Relaxed point defects in ZnBeS2 (I-42d)

Each is one defect in a periodic cell, named by the atoms that it adds and removes. Nearby atoms may have rearranged, and its site needn't be the most stable one. Unless it was free, the lattice is the bulk crystal's, which may come from another functional.

Li in place of one Be atom (Be11LiS24Zn12, charge +1), relaxed in r2SCAN:
48
Lattice="2.576 -7.7279 -5.063 2.576 7.7279 -5.063 7.7279 -2.576 5.063" pbc="T T T"
Zn 5.178 -2.604 -7.714
S 6.576 -1.271 -6.54
S 3.685 1.251 -6.524
S 3.903 -4.009 -6.329
Li 5.117 -0.034 -5.499
Zn 7.723 -2.632 -5.158
Be 10.281 -0.018 -5.081
Be 5.161 5.124 -5.043
Be 5.098 -5.084 -4.94
S 9.117 -1.303 -3.897
S 4.011 -6.44 -3.784
S 11.401 -3.871 -3.841
S 6.256 -3.769 -3.753
S 4.068 3.763 -3.845
S 5.841 0.793 -3.476
S 4.436 -0.806 -3.439
Be 5.168 -7.783 -2.62
Zn 2.555 -5.145 -2.572
Zn 7.726 -5.117 -2.572
Be 10.27 -2.531 -2.646
Zn 7.789 -0.11 -2.454
Be 10.302 2.552 -2.521
Zn 7.693 5.152 -2.515
Be 5.298 -2.479 -2.395
Be 5.016 2.512 -2.425
Zn 2.546 0.103 -2.326
S 9.007 -8.843 -1.269
S 6.438 -6.631 -1.311
S 3.86 -3.645 -1.323
S 9.018 -3.631 -1.279
S 1.297 -1.493 -1.253
S 8.987 1.459 -1.291
S 6.442 3.605 -1.323
S 6.55 -1.489 -1.086
S 3.808 1.541 -1.062
Zn 10.051 -5.341 -0.303
Zn 5.435 -4.901 -0.3
Zn 10.274 -0.006 -0.03
Be 7.721 2.564 -0.028
Zn 10.293 5.148 0
Be 7.809 -2.59 0.122
Zn 5.193 0.023 0.056
S 8.822 -6.419 1.233
S 3.737 -1.305 1.212
S 6.626 -3.871 1.316
S 8.898 -1.28 1.337
S 6.64 1.308 1.298
Be 7.738 -0.007 2.55
